Relaxed structures from a DFT study of one Co atom on free-standing monolayer 1H-WS2 with a vacancy of one W and three of its S neighbours (cut from the upper face)

They can include metastable forms and reference structures, such as a clean host or a free molecule. Learned potentials proposed many of the starting structures, and made any amorphous part.

A slab (CoS51W26, net moment 1 μB), relaxed in r2SCAN+rVV10:
78
Lattice="14.2655 8.2362 0 -14.2655 8.2362 0 0 0 17" pbc="T T F"
S 0.03 1.688 6.918
S -3.183 1.838 6.878
S -1.615 4.56 6.895
S 1.584 4.554 6.907
S 7.905 4.581 6.94
S -0.015 7.335 6.94
S 9.508 7.354 6.895
S -11.144 9.995 6.943
S -3.152 12.823 6.908
S 0.038 12.889 6.942
S -1.445 15.603 6.92
S -7.963 4.597 7.012
S -4.784 4.57 6.982
S 4.733 4.569 6.952
S -9.59 7.317 6.99
S -6.373 7.319 6.988
S -3.195 7.321 6.962
S 3.159 7.33 6.962
S 6.328 7.341 6.962
S -7.957 10.064 6.964
S -4.769 10.071 6.962
S -1.591 10.088 6.952
S 1.571 10.094 6.964
S 4.74 10.095 6.988
S 7.915 10.093 6.983
S 3.134 12.882 6.989
Co -0.181 0.109 8.438
W -1.541 2.698 8.391
W 1.498 2.715 8.42
W 11.159 8.22 8.391
W -1.602 13.817 8.419
W -4.728 2.729 8.527
W 4.708 2.741 8.512
W -3.172 5.472 8.514
W -0.018 5.465 8.469
W 3.143 5.477 8.508
W 6.325 5.498 8.51
W 9.523 5.519 8.47
W -11.171 8.232 8.549
W -7.97 8.245 8.538
W -4.772 8.244 8.533
W -1.6 8.245 8.51
W 1.565 8.246 8.515
W 4.74 8.246 8.533
W 7.94 8.246 8.514
W -6.359 10.993 8.515
W -3.173 11.011 8.508
W -0.02 11.024 8.512
W 3.139 11.015 8.538
W 1.551 13.791 8.549
W -9.566 5.522 8.571
W -6.357 5.495 8.558
W 6.328 10.993 8.558
S 1.261 15.742 9.865
S -2.996 1.729 10.013
S -1.549 4.479 10.018
S 1.515 4.507 10.03
S 9.612 7.337 10.018
S -3.146 12.906 10.03
S 3.037 1.84 10.062
S -7.953 4.591 10.122
S -4.736 4.556 10.097
S 4.729 4.572 10.072
S 7.938 4.605 10.054
S -6.364 7.341 10.105
S -3.171 7.311 10.079
S -0.02 7.295 10.054
S 3.141 7.31 10.078
S 6.348 7.325 10.079
S -9.592 7.378 10.117
S -7.963 10.089 10.082
S -4.761 10.097 10.079
S -1.596 10.09 10.072
S 1.546 10.087 10.082
S 4.726 10.076 10.105
S 7.951 10.059 10.097
S -0.077 12.922 10.063
S 3.079 12.852 10.117

A slab (CoS51W26, net moment 1 μB), relaxed in r2SCAN+rVV10:
78
Lattice="14.2655 8.2362 0 -14.2655 8.2362 0 0 0 17" pbc="T T F"
S -1.598 4.549 6.893
S 1.612 4.55 6.905
S 0.004 7.317 6.94
S 9.526 7.343 6.893
S -11.114 9.983 6.949
S 11.088 10.069 6.876
S -6.337 12.807 6.939
S -3.136 12.798 6.904
S 0.061 12.866 6.949
S 0.071 1.639 7.042
S -4.77 4.564 6.972
S 4.755 4.556 6.951
S -9.587 7.304 6.996
S -6.362 7.309 6.98
S -3.177 7.31 6.953
S 3.179 7.32 6.956
S 6.345 7.33 6.953
S -7.936 10.051 6.96
S -4.752 10.056 6.956
S -1.57 10.074 6.951
S 1.591 10.079 6.96
S 4.753 10.088 6.98
S 7.927 10.082 6.972
S 6.315 12.824 7.004
S 3.144 12.883 6.996
S -1.385 15.587 7.041
Co 0.355 16.265 8.2
W -1.567 2.711 8.399
W 1.566 2.741 8.44
W 11.133 8.234 8.399
W -1.592 13.742 8.44
W 0.004 5.45 8.472
W -6.343 5.485 8.549
W -3.155 5.468 8.509
W 3.165 5.473 8.508
W 6.345 5.49 8.505
W -7.951 8.236 8.538
W -4.756 8.228 8.525
W -1.584 8.229 8.505
W 1.586 8.233 8.513
W 4.76 8.237 8.525
W 7.951 8.232 8.509
W -9.526 10.962 8.516
W -6.339 10.979 8.512
W -3.159 10.991 8.508
W 0.007 11.001 8.516
W 3.156 11.001 8.538
W 6.342 10.984 8.549
W 9.543 10.96 8.518
W -4.72 13.741 8.472
W -11.166 8.195 8.57
W 4.722 13.744 8.572
W 1.584 13.806 8.57
S -1.543 4.484 10.025
S 1.548 4.522 10.046
S 9.609 7.328 10.024
S 11.253 9.973 10.02
S -3.144 12.868 10.046
S 1.378 15.675 10.013
S 3.078 1.829 10.067
S -4.726 4.551 10.087
S 4.755 4.565 10.069
S 7.955 4.593 10.051
S -6.345 7.326 10.098
S -3.156 7.301 10.074
S -0.002 7.283 10.051
S 3.166 7.305 10.075
S 6.363 7.316 10.074
S -9.556 7.358 10.124
S -7.935 10.076 10.082
S -4.746 10.075 10.075
S -1.578 10.068 10.07
S 1.57 10.067 10.082
S 4.746 10.064 10.098
S 7.96 10.05 10.087
S 3.113 12.83 10.124
S 6.335 12.813 10.119
S -0.047 12.889 10.067

A slab (CoS51W26, net moment 1 μB), relaxed in r2SCAN+rVV10:
78
Lattice="14.2655 8.2362 0 -14.2655 8.2362 0 0 0 17" pbc="T T F"
Co 12.823 9.061 6.709
S 0.191 2.054 6.839
S 10.968 10.111 6.834
S -1.603 4.736 6.928
S 1.683 4.676 7.028
S 9.405 7.255 6.975
S -4.791 4.587 7.1
S 4.772 4.572 7.128
S -9.546 7.303 7.13
S -6.358 7.306 7.149
S -3.192 7.348 7.12
S 6.316 7.321 7.133
S 0.022 7.391 7.096
S 3.199 7.356 7.142
S -11.054 10.023 7.063
S -7.922 10.045 7.136
S -4.774 10.03 7.145
S -1.582 10.057 7.145
S 7.894 10.077 7.117
S -3.18 12.701 7.072
S -6.366 12.77 7.12
S 0.061 12.767 7.099
S 1.605 10.071 7.151
S 4.757 10.083 7.16
S 3.15 12.844 7.154
S 6.31 12.82 7.169
S -1.388 15.419 7.399
W -1.465 2.887 8.312
W 11.021 8.135 8.387
W 1.602 2.838 8.506
W -4.713 2.729 8.611
W -3.157 5.481 8.631
W 0.016 5.511 8.581
W -1.618 13.563 8.621
W -4.745 13.705 8.63
W -9.553 5.515 8.721
W -6.342 5.48 8.708
W 3.189 5.513 8.684
W 6.342 5.486 8.691
W -7.944 8.224 8.702
W -4.77 8.214 8.713
W -1.584 8.228 8.686
W 1.601 8.243 8.703
W 4.766 8.25 8.721
W 7.94 8.222 8.658
W -11.122 8.25 8.667
W -3.193 10.942 8.709
W -9.518 10.971 8.676
W -6.348 10.957 8.705
W 0.007 10.967 8.709
W 3.173 10.992 8.719
W 6.346 10.982 8.718
W 1.54 13.724 8.703
S -13.174 7.622 9.441
S -2.884 1.713 9.93
S -1.514 4.471 10.098
S 9.625 7.322 10.149
S 3.028 1.859 10.177
S -4.7 4.517 10.212
S 1.533 4.549 10.172
S -3.157 7.27 10.242
S 0.002 7.278 10.222
S 8.01 10.052 10.222
S -6.317 12.818 10.234
S -3.195 12.818 10.243
S -7.937 4.583 10.277
S 4.756 4.561 10.253
S -6.356 7.301 10.278
S 3.177 7.316 10.275
S 6.379 7.322 10.257
S -9.596 7.38 10.262
S -4.772 10.04 10.281
S -1.585 10.04 10.269
S -7.953 10.06 10.261
S 1.587 10.061 10.278
S 4.768 10.078 10.291
S -0.045 12.853 10.264
S 3.092 12.851 10.274

A slab (CoS51W26, net moment 1 μB), relaxed in r2SCAN+rVV10:
78
Lattice="14.2655 8.2362 0 -14.2655 8.2362 0 0 0 17" pbc="T T F"
S 0.075 1.696 6.946
S -3.15 1.819 6.881
S -1.59 4.548 6.898
S 1.612 4.564 6.903
S 0.004 7.33 6.938
S 9.531 7.339 6.898
S -11.125 9.98 6.95
S -6.346 12.804 6.939
S -3.147 12.794 6.903
S 0.06 12.88 6.95
S -1.43 15.559 6.949
S -7.949 4.589 7.007
S -4.762 4.559 6.975
S 4.75 4.56 6.95
S -9.599 7.305 6.992
S -6.366 7.307 6.983
S -3.178 7.309 6.958
S 3.179 7.33 6.958
S 6.347 7.334 6.958
S -7.945 10.051 6.961
S -4.759 10.054 6.958
S -1.574 10.079 6.95
S 1.588 10.091 6.961
S 4.754 10.096 6.983
S 7.936 10.08 6.975
S 3.139 12.896 6.992
Co -14.226 8.216 8.332
W -1.519 2.692 8.399
W 1.541 2.744 8.429
W 11.174 8.205 8.399
W -1.606 13.764 8.43
W -4.707 2.717 8.519
W 4.728 2.731 8.515
W -3.153 5.461 8.51
W 0.007 5.462 8.469
W 3.165 5.479 8.508
W 6.342 5.49 8.506
W -7.963 8.235 8.537
W -4.76 8.227 8.528
W -1.584 8.235 8.506
W 1.585 8.243 8.513
W 4.76 8.244 8.528
W 7.959 8.235 8.51
W -6.346 10.978 8.513
W -3.163 10.991 8.508
W -0.001 11.012 8.515
W 3.152 11.014 8.537
W -4.727 13.735 8.469
W -9.549 5.513 8.57
W -6.34 5.482 8.551
W -11.185 8.202 8.563
W 6.348 10.986 8.552
W 1.57 13.822 8.564
S -2.989 1.726 10.01
S -1.526 4.473 10.018
S 1.542 4.525 10.04
S 9.628 7.321 10.018
S -12.956 7.48 9.967
S -3.148 12.874 10.041
S 3.057 1.837 10.059
S -4.719 4.544 10.09
S -7.932 4.58 10.119
S 4.749 4.567 10.071
S 7.949 4.591 10.053
S -6.352 7.325 10.098
S -3.155 7.299 10.074
S -0.001 7.292 10.052
S 3.164 7.313 10.076
S 6.366 7.319 10.074
S -9.579 7.365 10.116
S -7.946 10.075 10.081
S -4.751 10.075 10.076
S -1.581 10.075 10.071
S 1.567 10.08 10.081
S 4.745 10.074 10.098
S 7.97 10.05 10.09
S 3.097 12.849 10.116
S -0.062 12.907 10.06

A slab (S51W26), relaxed in r2SCAN+rVV10:
77
Lattice="14.2655 8.2362 0 -14.2655 8.2362 0 0 0 17" pbc="T T F"
S -1.602 4.606 6.893
S 1.632 4.581 6.926
S 9.474 7.318 6.893
S -11.091 10.011 6.947
S 11.099 10.063 6.874
S -3.153 12.765 6.926
S 0.049 12.832 6.946
S -4.769 4.561 6.988
S 4.762 4.568 6.976
S -9.54 7.308 6.988
S -6.346 7.304 6.994
S -3.179 7.321 6.974
S 0.008 7.328 6.963
S 3.184 7.332 6.979
S 6.334 7.325 6.974
S -4.759 10.046 6.978
S -7.925 10.056 6.979
S -1.577 10.061 6.976
S 1.593 10.068 6.979
S 4.766 10.077 6.994
S 7.929 10.082 6.987
S -6.344 12.798 6.962
S 3.165 12.841 6.988
S 6.324 12.819 7.015
S 0.066 1.602 7.312
S -1.355 15.61 7.311
W -1.563 2.779 8.372
W 11.077 8.197 8.371
W 1.619 2.796 8.464
W -3.163 5.483 8.528
W 0.008 5.468 8.496
W 3.178 5.498 8.539
W 6.346 5.491 8.53
W -7.931 8.23 8.546
W -1.584 8.227 8.531
W 1.592 8.234 8.538
W 7.934 8.231 8.528
W -9.517 10.973 8.534
W -6.337 10.974 8.538
W -3.175 10.968 8.539
W 0.002 10.988 8.534
W 3.171 10.986 8.546
W 9.558 10.952 8.524
W -4.733 13.728 8.496
W -1.613 13.669 8.463
W -6.338 5.481 8.565
W -11.096 8.25 8.552
W -4.757 8.225 8.551
W 4.762 8.24 8.551
W 6.348 10.981 8.565
W 1.571 13.717 8.551
W 4.722 13.744 8.566
S 1.164 15.798 9.407
S -1.551 4.504 10.038
S 9.588 7.324 10.037
S 11.306 9.942 10.008
S 3.09 1.843 10.094
S -4.722 4.539 10.101
S 1.562 4.56 10.078
S 4.764 4.57 10.097
S -6.344 7.316 10.121
S -3.159 7.302 10.103
S 0.001 7.29 10.079
S 3.172 7.32 10.109
S 6.361 7.318 10.102
S -9.559 7.366 10.12
S -7.931 10.07 10.1
S -4.755 10.062 10.109
S -1.578 10.059 10.097
S 1.577 10.066 10.1
S 4.756 10.069 10.121
S 7.972 10.053 10.101
S -6.314 12.824 10.078
S -3.17 12.837 10.078
S 3.105 12.828 10.12
S 6.329 12.816 10.126
S -0.053 12.872 10.094
